Relaxed structures: Cmcm Fe3Al2Si4(010) on P213 CoSi(110)

3 cells of Fe3Al2Si4(010) on 4 of CoSi(110), with [100] along [1-12]; the film is strained by +1.5% and −1.3% in the plane and +0.4% along its normal. The learned potential PET-MAD placed the film on the substrate, for up to three pairs of terminations. DFT then relaxed up to 6 Å on each side of the interface, with the rest of the substrate held and the rest of the film rigid, and the same atoms of each slab alone.

The interface (24 Al, 64 Co, 36 Fe and 112 Si atoms), relaxed in r2SCAN+rVV10:
236
Lattice="8.7518 6.1884 0 -8.7518 6.1884 0 0 0 38.4" pbc="T T F"
Si -6.101 6.063 7.351
Si -1.725 6.063 7.351
Si 2.651 6.063 7.351
Si 7.027 6.063 7.351
Si -2.636 3.649 7.909
Si 1.74 3.649 7.909
Co -3.891 5.526 7.925
Co 0.485 5.526 7.925
Co 4.861 5.526 7.925
Si -2.636 9.838 7.909
Si 1.74 9.838 7.909
Co 0.485 11.714 7.925
Co -0.487 3.165 8.567
Co 3.889 3.165 8.567
Co -0.487 9.353 8.567
Co 3.889 9.353 8.567
Co 1.746 1.526 8.739
Co -2.63 7.715 8.739
Co 1.746 7.715 8.739
Co 6.121 7.715 8.739
Si -0.402 1.011 9.244
Si -4.778 7.2 9.244
Si -0.402 7.2 9.244
Si 3.974 7.2 9.244
Co -6.1 5.308 9.485
Co -1.724 5.308 9.485
Co 2.652 5.308 9.485
Co 7.028 5.308 9.485
Si -3.966 4.651 9.996
Si 0.41 4.651 9.996
Si 4.786 4.651 9.996
Si 0.41 10.839 9.996
Si -1.781 3.07 10.36
Si 2.595 3.07 10.36
Si -1.781 9.258 10.36
Si 2.595 9.258 10.36
Si -6.975 6.781 10.932
Si -2.599 6.781 10.932
Si 1.777 6.781 10.932
Si 6.153 6.781 10.932
Co 0.465 2.43 10.957
Co -3.91 8.618 10.957
Co 0.465 8.618 10.957
Co 4.841 8.618 10.957
Co -4.842 6.191 11.605
Co -0.466 6.191 11.605
Co 3.909 6.192 11.605
Co 8.285 6.191 11.605
Co -2.649 4.641 11.853
Co 1.726 4.641 11.853
Co 6.102 4.641 11.853
Co 1.726 10.829 11.853
Co -1.725 2.203 12.491
Co 2.651 2.203 12.491
Si -4.786 4.063 12.479
Si -0.41 4.063 12.479
Si 3.966 4.063 12.479
Co -1.724 8.391 12.491
Co 2.651 8.391 12.491
Si -0.41 10.252 12.479
Si 0.41 1.547 13.056
Si -3.966 7.736 13.056
Si 0.41 7.736 13.056
Si 4.786 7.736 13.056
Si -6.154 6.188 13.443
Si -1.778 6.188 13.443
Si 2.598 6.188 13.443
Si 6.974 6.188 13.443
Si -2.61 3.664 14.041
Si 1.77 3.673 14.036
Co -3.915 5.539 14.024
Co 0.452 5.545 14.037
Co 4.835 5.55 14.028
Si -2.599 9.864 14.024
Si 1.778 9.858 14.04
Co 0.458 11.734 14.027
Co -0.463 3.086 14.684
Co 3.917 3.097 14.677
Co -0.444 9.281 14.665
Co 3.914 9.277 14.692
Co 1.713 1.538 14.935
Co -2.654 7.74 14.922
Co 1.729 7.73 14.943
Co 6.098 7.726 14.944
Co -6.093 5.302 15.545
Si -0.413 0.972 15.572
Co -1.752 5.277 15.579
Co 2.653 5.29 15.604
Co 7.026 5.297 15.59
Si -4.784 7.159 15.597
Si -0.423 7.15 15.59
Si 3.961 7.166 15.584
Si 0.369 4.644 16.145
Si 4.835 4.66 16.119
Si 0.428 10.847 16.144
Si -3.991 4.629 16.16
Si 2.534 3.033 16.508
Si -1.761 9.315 16.494
Si -1.799 3.05 16.559
Si 2.609 9.283 16.589
Si -2.63 6.747 17.1
Co 0.484 8.613 17.109
Co -3.89 8.684 17.101
Co 0.417 2.431 17.177
Si -6.958 6.753 17.164
Si 1.743 6.755 17.164
Si 6.167 6.776 17.176
Co 4.814 8.616 17.197
Co -4.828 6.131 17.765
Co -0.512 6.149 17.814
Co 3.953 6.245 17.787
Co 8.322 6.237 17.762
Co 1.736 10.845 17.946
Co -2.706 4.567 18.013
Co 1.583 4.617 17.994
Co 6.095 4.66 18.09
Si 3.752 4.114 18.297
Co -1.608 8.423 18.526
Si -0.531 3.978 18.649
Co 2.662 2.118 18.668
Si -0.258 10.354 18.714
Co -1.776 2.148 18.839
Si -4.878 4.104 18.809
Co 2.509 8.481 18.834
Si 0.333 7.649 19.3
Si 0.49 1.642 19.382
Si 4.687 7.85 19.379
Si -3.422 9 19.486
Al 2.559 6.265 19.64
Al -2.726 6.423 19.592
Si 7.333 6.198 19.755
Si -5.505 6.377 19.88
Si -2.791 3.768 20.185
Al 4.94 5.323 20.258
Al 0.435 5.24 20.445
Al 3.149 3.277 20.6
Al -1.16 9.31 20.724
Si 1.435 9.241 20.911
Fe 3.718 9.263 21.216
Fe 0.224 11.365 21.22
Fe 1.806 1.301 21.301
Fe -0.86 3.197 21.269
Fe 6.024 7.407 21.303
Fe -3.943 5.37 21.472
Fe -0.189 7.32 21.55
Fe 2.572 5.267 21.713
Fe -3.336 9.481 21.695
Si -1.651 5.502 21.822
Si 6.795 5.159 21.933
Si 3.844 7.104 21.852
Si -4.502 7.535 21.865
Si 1.228 3.432 21.983
Si -6.241 5.161 21.996
Si -0.364 1.08 22.299
Si -3.194 3.297 22.61
Si -1.795 8.284 22.866
Si 4.043 4.32 23.01
Si 1.165 6.386 22.952
Si 2.603 8.598 23.316
Si -0.162 10.479 23.337
Si 2.494 2.01 23.49
Si -0.485 4.08 23.506
Si -3.348 6.182 23.526
Si 5.589 6.521 23.532
Fe -4.852 4.33 23.848
Fe -7.522 6.218 23.798
Fe -1.773 2.17 23.93
Fe -1.066 6.277 23.935
Fe 1.84 4.239 24.009
Fe 3.301 6.351 23.976
Fe -3.983 8.388 23.965
Fe 0.381 8.359 23.971
Fe -2.51 10.46 23.961
Al 0.484 2.273 25.005
Al -2.468 4.358 25.03
Al 7.653 6.121 24.951
Al -5.364 6.433 25.037
Al 4.596 8.291 24.99
Al 1.724 10.273 24.998
Si 1.105 6.303 25.245
Si -1.774 8.39 25.208
Si 4.021 4.231 25.27
Si -1.805 2.174 26.296
Si -4.722 4.237 26.296
Si -7.639 6.3 26.296
Al 1.745 4.104 26.432
Al -1.172 6.167 26.432
Al 3.394 6.436 26.435
Al -4.089 8.229 26.432
Al 0.477 8.498 26.435
Al -2.441 10.561 26.435
Fe 4.027 4.237 27.52
Fe 1.11 6.3 27.52
Fe -1.808 8.363 27.52
Fe 0.381 2.181 27.567
Fe -2.537 4.244 27.567
Fe -5.454 6.306 27.567
Fe 7.673 6.297 27.57
Fe 4.756 8.359 27.57
Fe 1.839 10.422 27.57
Si 2.654 2.298 27.939
Si -0.263 4.361 27.939
Si 5.399 6.175 27.943
Si -3.18 6.424 27.939
Si 2.482 8.238 27.943
Si -0.435 10.301 27.943
Si -1.807 2.176 28.619
Si -4.724 4.239 28.619
Si -7.642 6.302 28.619
Si 2.572 5.271 28.871
Si -0.346 7.334 28.871
Si -3.263 9.397 28.871
Si 1.025 3.086 29.656
Si -1.892 5.149 29.656
Si 7.03 5.391 29.658
Si -4.81 7.212 29.656
Si 4.113 7.454 29.658
Si 1.196 9.517 29.658
Fe -0.35 1.146 29.99
Fe -3.267 3.209 29.99
Fe 3.307 3.212 29.953
Fe -6.184 5.271 29.99
Fe 0.39 5.275 29.953
Fe 4.752 5.262 29.959
Fe -2.528 7.338 29.953
Fe 1.835 7.325 29.959
Fe -1.083 9.387 29.959
Al -1.015 3.295 31.047
Al -3.932 5.357 31.047
Al 6.156 7.246 31.049
Al -6.849 7.42 31.047
Al 3.239 9.308 31.049
Al 0.321 11.371 31.049
Si 2.556 5.257 31.19
Si -0.361 7.32 31.19
Si -3.278 9.383 31.19

The strained slab of Cmcm Fe3Al2Si4(010) alone (24 Al, 36 Fe and 48 Si atoms), relaxed in r2SCAN+rVV10:
108
Lattice="8.7518 6.1884 0 -8.7518 6.1884 0 0 0 24" pbc="T T F"
Si -0.104 1.425 6.49
Si -3.105 3.533 6.498
Si -6.42 4.944 6.53
Al 4.793 5.341 6.628
Al 3.224 3.106 6.661
Al 0.279 5.147 6.714
Al -2.624 7.236 6.657
Al 1.878 7.396 6.673
Al -1.034 9.477 6.678
Fe -1.114 3.175 7.731
Fe 2.519 5.229 7.682
Fe -4.108 5.285 7.734
Fe -6.874 7.242 7.734
Fe -0.379 7.306 7.675
Fe 6.169 7.3 7.735
Fe 3.303 9.343 7.743
Fe -3.287 9.369 7.69
Fe 0.322 11.451 7.744
Si 1.171 3.248 8.036
Si 6.805 5.127 8.043
Si -1.803 5.354 8.037
Si 3.912 7.157 8.044
Si 1.015 9.27 8.041
Si -4.635 7.474 8.065
Si -0.409 1.088 8.815
Si -3.312 3.147 8.825
Si -6.219 5.236 8.881
Si 3.997 4.214 9.05
Si 1.071 6.267 9.065
Si -1.834 8.338 9.061
Si -0.47 4.082 9.741
Si 5.553 6.415 9.75
Si 2.442 2.001 9.756
Si -3.404 6.137 9.758
Si 2.634 8.46 9.752
Si -0.294 10.533 9.75
Fe 1.814 4.203 10.13
Fe -1.113 6.282 10.128
Fe 3.256 6.256 10.141
Fe 0.346 8.331 10.131
Fe -2.578 10.394 10.145
Fe -1.834 2.152 10.212
Fe -4.744 4.197 10.216
Fe -7.692 6.281 10.214
Fe -4.017 8.352 10.157
Al 0.438 2.281 11.278
Al -2.472 4.338 11.277
Al 7.544 6.142 11.29
Al -5.401 6.395 11.293
Al 4.635 8.2 11.29
Al 1.713 10.265 11.277
Si 3.993 4.209 11.418
Si 1.079 6.272 11.421
Si -1.845 8.332 11.422
Si -1.84 2.144 12.529
Si -4.757 4.207 12.529
Si -7.675 6.27 12.529
Al 1.71 4.074 12.665
Al -1.208 6.137 12.665
Al 3.359 6.405 12.667
Al -4.125 8.199 12.665
Al 0.441 8.468 12.667
Al -2.476 10.531 12.667
Fe 0.345 2.151 13.799
Fe -2.572 4.213 13.799
Fe 3.992 4.207 13.752
Fe -5.489 6.276 13.799
Fe 1.074 6.27 13.752
Fe 7.638 6.266 13.802
Fe -1.843 8.333 13.752
Fe 4.721 8.329 13.802
Fe 1.803 10.392 13.802
Si 2.619 2.268 14.172
Si -0.299 4.331 14.172
Si 5.364 6.145 14.175
Si -3.216 6.394 14.172
Si 2.447 8.208 14.175
Si -0.471 10.271 14.175
Si -1.842 2.146 14.852
Si -4.76 4.209 14.852
Si -7.677 6.272 14.852
Si 2.536 5.241 15.104
Si -0.381 7.304 15.104
Si -3.298 9.367 15.104
Si 0.99 3.056 15.889
Si -1.928 5.119 15.889
Si 6.995 5.361 15.891
Si -4.845 7.182 15.889
Si 4.078 7.424 15.891
Si 1.161 9.486 15.891
Fe -0.385 1.116 16.222
Fe -3.302 3.179 16.222
Fe 3.272 3.182 16.185
Fe -6.22 5.241 16.222
Fe 0.354 5.245 16.185
Fe 4.716 5.232 16.192
Fe -2.563 7.308 16.185
Fe 1.799 7.295 16.192
Fe -1.118 9.357 16.192
Al -1.05 3.265 17.28
Al -3.967 5.327 17.28
Al 6.12 7.215 17.282
Al -6.885 7.39 17.28
Al 3.203 9.278 17.282
Al 0.286 11.341 17.282
Si 2.521 5.227 17.422
Si -0.396 7.29 17.422
Si -3.314 9.353 17.422

The interface (24 Al, 64 Co, 36 Fe and 112 Si atoms), relaxed in r2SCAN+rVV10:
236
Lattice="8.7518 6.1884 0 -8.7518 6.1884 0 0 0 38.4" pbc="T T F"
Si -6.101 6.063 6.914
Si -1.725 6.063 6.914
Si 2.651 6.063 6.914
Si 7.027 6.063 6.914
Si -2.636 3.649 7.472
Si 1.74 3.649 7.472
Co -3.891 5.526 7.487
Co 0.485 5.526 7.487
Co 4.861 5.526 7.487
Si -2.636 9.838 7.472
Si 1.74 9.838 7.472
Co 0.485 11.714 7.487
Co -0.487 3.165 8.13
Co 3.889 3.165 8.13
Co -0.487 9.353 8.13
Co 3.889 9.353 8.13
Co 1.746 1.526 8.301
Co -2.63 7.715 8.301
Co 1.746 7.715 8.301
Co 6.121 7.715 8.301
Si -0.402 1.011 8.806
Si -4.778 7.2 8.806
Si -0.402 7.2 8.806
Si 3.974 7.2 8.806
Co -6.1 5.308 9.048
Co -1.724 5.308 9.048
Co 2.652 5.308 9.048
Co 7.028 5.308 9.048
Si -3.966 4.651 9.559
Si 0.41 4.651 9.559
Si 4.786 4.651 9.559
Si 0.41 10.839 9.559
Si -1.781 3.07 9.923
Si 2.595 3.07 9.923
Si -1.781 9.258 9.923
Si 2.595 9.258 9.923
Co 0.465 2.43 10.519
Si -6.975 6.781 10.495
Si -2.599 6.781 10.495
Si 1.777 6.781 10.495
Si 6.153 6.781 10.495
Co -3.91 8.618 10.519
Co 0.465 8.618 10.519
Co 4.841 8.618 10.519
Co -4.842 6.191 11.168
Co -0.466 6.191 11.168
Co 3.909 6.192 11.168
Co 8.285 6.191 11.168
Co -2.649 4.641 11.415
Co 1.726 4.641 11.415
Co 6.102 4.641 11.415
Co 1.726 10.829 11.415
Si -4.786 4.063 12.042
Si -0.41 4.063 12.042
Si 3.966 4.063 12.042
Si -0.41 10.252 12.042
Co -1.725 2.203 12.054
Co 2.651 2.203 12.054
Co -1.724 8.391 12.054
Co 2.651 8.391 12.054
Si 0.41 1.547 12.618
Si -3.966 7.736 12.618
Si 0.41 7.736 12.618
Si 4.786 7.736 12.618
Si -6.154 6.188 13.006
Si -1.778 6.188 13.006
Si 2.598 6.188 13.006
Si 6.974 6.188 13.006
Si -2.601 3.666 13.603
Si 1.791 3.659 13.609
Co -3.915 5.54 13.595
Co 0.46 5.545 13.562
Co 4.838 5.535 13.62
Si -2.615 9.868 13.616
Si 1.765 9.872 13.594
Co 0.453 11.735 13.603
Co -0.452 3.076 14.227
Co -0.484 9.307 14.234
Co 3.921 9.279 14.222
Co 3.93 3.099 14.26
Co 1.739 1.538 14.506
Co -2.658 7.74 14.48
Co 1.725 7.746 14.47
Co 6.094 7.714 14.49
Co -6.111 5.302 15.144
Co -1.712 5.285 15.128
Co 2.652 5.271 15.121
Si -0.426 7.182 15.082
Si -0.402 0.949 15.154
Co 6.972 5.316 15.193
Si -4.788 7.156 15.161
Si 3.955 7.152 15.151
Si 0.448 4.628 15.636
Si -3.986 4.637 15.713
Si 0.383 10.875 15.743
Si 4.787 4.656 15.845
Si 2.569 9.33 16.036
Si -1.805 3.007 16.073
Si -1.816 9.368 16.127
Si 2.662 3.076 16.176
Co 0.425 8.667 16.604
Co 0.524 2.396 16.656
Si 1.78 6.746 16.675
Si -2.61 6.77 16.675
Co -3.889 8.615 16.695
Co 4.829 8.588 16.69
Si 6.093 6.714 16.841
Si -6.866 6.76 16.855
Co -0.395 6.232 17.227
Co 3.853 6.198 17.315
Co -4.76 6.157 17.385
Co 8.335 6.203 17.381
Co -2.655 4.592 17.507
Co 1.644 4.602 17.537
Co 1.675 10.807 17.588
Si -0.46 4.036 17.948
Co 5.846 4.577 18.028
Co 2.534 8.425 18.023
Co -1.516 2.103 18.196
Si -4.732 3.898 18.247
Co -1.658 8.555 18.214
Co 2.72 2.307 18.358
Si -0.44 10.427 18.488
Si 0.432 7.869 18.728
Si 3.586 4.492 18.828
Si 0.584 1.541 18.892
Al -1.701 6.352 19.03
Si -3.821 8.518 18.952
Si 6.843 6.241 19.277
Al 3.921 7.345 19.408
Al -2.4 3.576 19.727
Al 0.771 5.495 19.652
Al -4.064 5.751 19.665
Al 1.96 9.857 19.769
Fe 0.493 11.632 20.636
Fe 2.17 3.564 20.733
Fe 4.979 5.549 20.689
Fe -2.352 9.614 20.673
Fe -0.871 1.452 20.781
Fe -4.578 3.51 20.79
Fe 1.424 7.633 20.759
Fe -5.114 7.662 20.79
Si -0.127 9.371 21.022
Si -0.195 3.641 21.115
Fe -1.599 5.461 21.054
Si 2.738 5.757 21.138
Si -2.799 7.423 21.13
Si 5.593 7.797 21.142
Si -5.944 5.507 21.174
Si 1.36 1.435 21.389
Si 4.285 3.496 21.74
Si 7.171 5.529 21.702
Si -0.079 6.629 22.094
Si -3.141 4.488 22.188
Si 2.802 8.64 22.159
Si 1.172 10.816 22.722
Si -1.489 2.355 22.805
Si 1.449 4.395 22.783
Si 4.386 6.42 22.792
Si -4.551 6.71 22.809
Si -1.698 8.805 22.787
Fe -0.072 0.423 23.131
Fe 2.755 2.421 23.148
Fe -5.283 4.528 23.198
Fe -0.816 4.508 23.249
Fe 5.737 4.526 23.214
Fe -2.29 6.585 23.248
Fe 2.083 6.591 23.206
Fe 0.601 8.639 23.177
Fe 4.957 8.645 23.218
Al 0.532 2.585 24.304
Al 3.45 4.622 24.3
Al -6.608 6.437 24.282
Al 6.385 6.704 24.3
Al -3.685 8.525 24.31
Al -0.758 10.597 24.302
Si -3.013 4.52 24.501
Si -0.115 6.565 24.47
Si 2.797 8.639 24.489
Si -0.114 0.39 25.579
Si 2.803 2.453 25.579
Si 5.721 4.516 25.579
Al -0.754 4.373 25.709
Al -5.309 4.66 25.71
Al 2.163 6.436 25.709
Al -2.392 6.722 25.71
Al 5.08 8.498 25.709
Al 0.525 8.785 25.71
Fe 0.615 2.454 26.826
Fe -3.031 4.517 26.78
Fe 3.532 4.517 26.826
Fe -6.678 6.583 26.828
Fe -0.113 6.579 26.78
Fe 6.45 6.579 26.826
Fe -3.761 8.646 26.828
Fe 2.804 8.642 26.78
Fe -0.844 10.709 26.828
Si -1.658 2.568 27.206
Si 1.26 4.631 27.206
Si -4.405 6.465 27.209
Si 4.177 6.694 27.206
Si -1.488 8.527 27.209
Si 1.429 10.59 27.209
Si -0.117 0.393 27.927
Si 2.8 2.456 27.927
Si 5.717 4.519 27.927
Si -4.494 3.49 28.125
Si -1.576 5.552 28.125
Si 1.341 7.615 28.125
Si -0.023 3.351 28.907
Si 2.894 5.414 28.907
Si -6.042 5.683 28.91
Si 5.811 7.477 28.907
Si -3.125 7.746 28.91
Si -0.208 9.809 28.91
Fe 1.343 1.424 29.246
Fe -2.319 3.499 29.209
Fe 4.26 3.486 29.246
Fe -3.748 5.535 29.214
Fe 7.178 5.549 29.246
Fe 0.599 5.562 29.209
Fe -0.831 7.598 29.214
Fe 3.516 7.625 29.209
Fe 2.086 9.661 29.214
Si -4.476 3.471 30.44
Si -1.559 5.534 30.44
Si 1.358 7.597 30.44
Al -0.964 1.587 30.473
Al 1.953 3.649 30.473
Al 4.87 5.712 30.473
Al -5.099 7.44 30.48
Al -2.182 9.503 30.48
Al 0.736 11.566 30.48
Si 1.346 1.422 31.609
Si 4.263 3.484 31.609
Si 7.181 5.547 31.609

The strained slab of Cmcm Fe3Al2Si4(010) alone (24 Al, 36 Fe and 48 Si atoms), relaxed in r2SCAN+rVV10:
108
Lattice="8.7518 6.1884 0 -8.7518 6.1884 0 0 0 25.6" pbc="T T F"
Al -2.345 3.325 6.82
Al 0.573 5.388 6.82
Al -3.931 5.569 6.82
Al 3.49 7.451 6.82
Al -1.014 7.632 6.82
Al 1.903 9.695 6.82
Fe -0.993 1.413 7.902
Fe -4.597 3.416 7.881
Fe 1.925 3.476 7.902
Fe -1.679 5.479 7.881
Fe 4.842 5.538 7.902
Fe -5.283 7.481 7.902
Fe 1.238 7.541 7.881
Fe -2.366 9.544 7.902
Fe 0.551 11.607 7.902
Si -0.309 3.54 8.217
Si -5.967 5.354 8.218
Si 2.608 5.603 8.218
Si -3.05 7.417 8.218
Si 5.525 7.666 8.217
Si -0.132 9.48 8.218
Si 1.238 1.353 8.646
Si 4.155 3.416 8.647
Si 7.072 5.479 8.646
Si -3.138 4.447 9.25
Si -0.221 6.51 9.25
Si 2.697 8.573 9.25
Si -1.58 2.242 9.899
Si 1.338 4.305 9.898
Si 4.255 6.368 9.898
Si -4.696 6.652 9.898
Si -1.779 8.714 9.898
Si 1.138 10.777 9.898
Fe -0.221 0.321 10.332
Fe 2.697 2.384 10.332
Fe -5.322 4.443 10.313
Fe 5.614 4.447 10.332
Fe -0.954 4.451 10.313
Fe -2.405 6.506 10.313
Fe 1.963 6.514 10.313
Fe 0.513 8.569 10.313
Fe 4.88 8.576 10.313
Al 0.426 2.502 11.405
Al 3.343 4.565 11.405
Al -6.7 6.391 11.405
Al 6.26 6.628 11.405
Al -3.783 8.454 11.405
Al -0.866 10.516 11.405
Si -3.138 4.446 11.585
Si -0.221 6.509 11.585
Si 2.697 8.572 11.585
Si -0.22 0.32 12.688
Si 2.697 2.382 12.688
Si 5.614 4.445 12.688
Al -0.861 4.302 12.818
Al -5.416 4.589 12.819
Al 2.057 6.365 12.818
Al -2.498 6.652 12.819
Al 4.974 8.428 12.818
Al 0.419 8.715 12.819
Fe 0.509 2.383 13.935
Fe -3.137 4.446 13.889
Fe 3.426 4.446 13.935
Fe -6.785 6.513 13.936
Fe -0.22 6.509 13.889
Fe 6.344 6.509 13.935
Fe -3.867 8.575 13.936
Fe 2.698 8.572 13.889
Fe -0.95 10.638 13.936
Si -1.764 2.498 14.315
Si 1.153 4.561 14.315
Si -4.511 6.394 14.318
Si 4.071 6.623 14.315
Si -1.594 8.457 14.318
Si 1.323 10.52 14.318
Si -0.223 0.323 15.036
Si 2.694 2.385 15.036
Si 5.611 4.448 15.036
Si -4.6 3.419 15.233
Si -1.682 5.482 15.233
Si 1.235 7.545 15.233
Si -0.13 3.281 16.016
Si 2.788 5.343 16.016
Si -6.148 5.612 16.019
Si 5.705 7.406 16.016
Si -3.231 7.675 16.019
Si -0.314 9.738 16.019
Fe -2.425 3.429 16.318
Fe -3.854 5.465 16.323
Fe 0.493 5.492 16.318
Fe -0.937 7.527 16.323
Fe 3.41 7.554 16.318
Fe 1.98 9.59 16.323
Fe 1.237 1.353 16.355
Fe 4.154 3.416 16.355
Fe 7.072 5.479 16.355
Si -4.582 3.401 17.549
Si -1.665 5.463 17.549
Si 1.252 7.526 17.549
Al -1.07 1.516 17.581
Al 1.847 3.579 17.581
Al 4.764 5.642 17.581
Al -5.205 7.37 17.589
Al -2.288 9.432 17.589
Al 0.63 11.495 17.589
Si 1.24 1.351 18.718
Si 4.157 3.414 18.718
Si 7.075 5.477 18.718

The interface (24 Al, 64 Co, 36 Fe and 112 Si atoms), relaxed in r2SCAN+rVV10:
236
Lattice="8.7518 6.1884 0 -8.7518 6.1884 0 0 0 38.4" pbc="T T F"
Si -6.101 6.063 7.166
Si -1.725 6.063 7.166
Si 2.651 6.063 7.166
Si 7.027 6.063 7.166
Si -2.636 3.649 7.723
Si 1.74 3.649 7.723
Co -3.891 5.526 7.739
Co 0.485 5.526 7.739
Co 4.861 5.526 7.739
Si -2.636 9.838 7.723
Si 1.74 9.838 7.723
Co 0.485 11.714 7.739
Co -0.487 3.165 8.382
Co 3.889 3.165 8.382
Co -0.487 9.353 8.382
Co 3.889 9.353 8.382
Co 1.746 1.526 8.553
Co -2.63 7.715 8.553
Co 1.746 7.715 8.553
Co 6.121 7.715 8.553
Si -0.402 1.011 9.058
Si -4.778 7.2 9.058
Si -0.402 7.2 9.058
Si 3.974 7.2 9.058
Co -6.1 5.308 9.3
Co -1.724 5.308 9.3
Co 2.652 5.308 9.3
Co 7.028 5.308 9.3
Si -3.966 4.651 9.811
Si 0.41 4.651 9.811
Si 4.786 4.651 9.811
Si 0.41 10.839 9.811
Si -1.781 3.07 10.175
Si 2.595 3.07 10.175
Si -1.781 9.258 10.175
Si 2.595 9.258 10.175
Si -6.975 6.781 10.747
Si -2.599 6.781 10.747
Si 1.777 6.781 10.747
Si 6.153 6.781 10.747
Co 0.465 2.43 10.771
Co -3.91 8.618 10.771
Co 0.465 8.618 10.771
Co 4.841 8.618 10.771
Co -4.842 6.191 11.42
Co -0.466 6.191 11.42
Co 3.909 6.192 11.42
Co 8.285 6.191 11.42
Co -2.649 4.641 11.667
Co 1.726 4.641 11.667
Co 6.102 4.641 11.667
Co 1.726 10.829 11.667
Co -1.725 2.203 12.306
Co 2.651 2.203 12.306
Si -4.786 4.063 12.294
Si -0.41 4.063 12.294
Si 3.966 4.063 12.294
Co -1.724 8.391 12.306
Co 2.651 8.391 12.306
Si -0.41 10.252 12.294
Si 0.41 1.547 12.87
Si -3.966 7.736 12.87
Si 0.41 7.736 12.87
Si 4.786 7.736 12.87
Si -6.154 6.188 13.258
Si -1.778 6.188 13.258
Si 2.598 6.188 13.258
Si 6.974 6.188 13.258
Si 1.766 3.657 13.846
Co 0.451 5.54 13.835
Co 4.836 5.543 13.848
Si -2.615 9.864 13.834
Si 1.777 9.868 13.842
Si -2.595 3.666 13.858
Co -3.918 5.542 13.859
Co 0.46 11.74 13.858
Co -0.47 9.292 14.442
Co -0.462 3.086 14.508
Co 3.914 3.088 14.494
Co 3.938 9.278 14.48
Co -2.666 7.73 14.735
Co 1.742 7.726 14.721
Co 1.709 1.531 14.776
Co 6.121 7.726 14.755
Si -0.431 7.152 15.325
Si -0.42 0.968 15.435
Co -6.097 5.297 15.445
Co -1.754 5.272 15.423
Co 2.645 5.269 15.376
Co 7.023 5.3 15.421
Si 3.99 7.142 15.38
Si -4.805 7.152 15.39
Si 0.408 4.631 15.939
Si -3.924 4.619 15.98
Si 4.796 4.659 15.973
Si 0.402 10.859 15.963
Si 2.562 3.066 16.346
Si 2.603 9.246 16.288
Si -1.827 9.319 16.281
Si -1.762 3.064 16.422
Co 0.443 8.673 16.758
Si 1.83 6.746 16.902
Si -2.637 6.763 16.941
Co -3.957 8.639 16.918
Co 4.899 8.598 16.911
Co 0.424 2.42 17.008
Si -7.001 6.759 17.036
Si 6.207 6.747 17.051
Co -0.479 6.18 17.512
Co 3.948 6.191 17.544
Co -4.865 6.163 17.692
Co 1.706 4.625 17.788
Co 8.297 6.209 17.799
Co 1.71 10.783 17.839
Co 6.026 4.619 17.904
Co -2.614 4.688 18.015
Si -4.82 3.919 18.23
Co -1.726 8.432 18.342
Si -0.392 4.083 18.394
Si 3.891 4.131 18.408
Co 2.758 8.303 18.435
Si -0.455 10.265 18.386
Co 2.591 2.267 18.542
Co -1.679 2.14 18.703
Si 0.544 7.737 18.697
Si -3.975 7.946 19.061
Si 4.899 7.392 19.189
Si 0.462 1.855 19.517
Al -6.67 6.16 19.647
Si -1.4 6.672 19.585
Si -3.998 5.46 19.687
Si 1.595 9.697 19.832
Si 1.78 3.907 19.99
Si 7.482 6.371 20.016
Si 5.257 4.724 20.376
Al -1.892 4.423 20.508
Al -0.711 9.076 20.64
Al 3.854 9.048 20.74
Al 1.197 6.821 20.781
Al -3.341 7.126 21.234
Fe -0.459 2.845 21.643
Fe 0.848 0.695 21.721
Fe 4.034 2.873 21.652
Fe 5.311 6.924 21.665
Fe 2.463 4.937 21.839
Fe 7.015 5.004 21.825
Fe -4.065 4.894 21.865
Fe -1.119 6.925 21.867
Fe 1.741 9.008 21.948
Si -5.622 6.766 22.066
Si 0.518 10.891 22.112
Si -2.765 2.916 22.172
Si 0.177 4.99 22.151
Si 3.108 7.115 22.223
Si -2.511 9.086 22.28
Si 1.766 2.783 22.506
Si -1.24 0.883 22.761
Si 4.639 4.931 22.803
Si -2.546 5.814 23.201
Si 0.274 7.991 23.204
Si 3.194 10.082 23.175
Si -1.059 3.701 23.813
Si -7.132 6.071 23.817
Si -4.225 8.112 23.778
Si 1.822 5.793 23.862
Si 4.757 7.832 23.867
Si -1.196 10.224 23.898
Fe 0.337 1.852 24.202
Fe -3.363 3.839 24.228
Fe 3.149 3.807 24.201
Fe -4.827 5.931 24.185
Fe -0.446 5.92 24.24
Fe 6.128 5.945 24.22
Fe -1.914 8.001 24.235
Fe 2.487 7.984 24.279
Fe 1.041 10.054 24.271
Al -6.179 7.847 25.349
Al -3.285 9.906 25.331
Al -1.977 1.933 25.352
Al 0.915 3.996 25.364
Al 3.833 6.034 25.364
Al -0.332 12.022 25.372
Si -2.629 5.926 25.521
Si 0.288 7.988 25.521
Si 3.206 10.051 25.521
Si 0.287 1.8 26.594
Si 3.204 3.862 26.594
Si 6.122 5.925 26.594
Al -3.276 3.749 26.767
Al -0.358 5.811 26.767
Al -4.9 6.043 26.769
Al 2.559 7.874 26.767
Al -1.982 8.106 26.769
Al 0.935 10.168 26.769
Fe -2.629 5.926 27.846
Fe 0.288 7.989 27.846
Fe 3.206 10.051 27.846
Fe -1.899 1.808 27.858
Fe 2.48 1.795 27.86
Fe 1.018 3.87 27.858
Fe 5.397 3.857 27.86
Fe 3.935 5.933 27.858
Fe 8.314 5.92 27.86
Si -1.265 4.002 28.255
Si -6.905 5.785 28.26
Si 1.653 6.065 28.255
Si -3.988 7.848 28.26
Si 4.57 8.127 28.255
Si -1.07 9.911 28.26
Si 0.292 1.801 28.905
Si 3.209 3.863 28.905
Si 6.127 5.926 28.905
Si -4.088 4.895 29.483
Si -1.171 6.958 29.483
Si 1.747 9.021 29.483
Si -2.541 2.713 29.947
Si 0.377 4.776 29.947
Si 3.294 6.839 29.947
Si -5.632 7.08 29.954
Si -2.714 9.143 29.954
Si 0.203 11.206 29.954
Fe 1.75 2.836 30.262
Fe -1.861 4.841 30.258
Fe -6.312 4.946 30.263
Fe 4.667 4.899 30.262
Fe 1.057 6.904 30.258
Fe -3.394 7.009 30.263
Fe 7.585 6.961 30.262
Fe 3.974 8.966 30.258
Fe -0.477 9.072 30.263
Al -0.494 2.912 31.313
Al 2.423 4.974 31.313
Al -7.682 6.885 31.317
Al 5.341 7.037 31.313
Al -4.765 8.948 31.317
Al -1.848 11.011 31.317
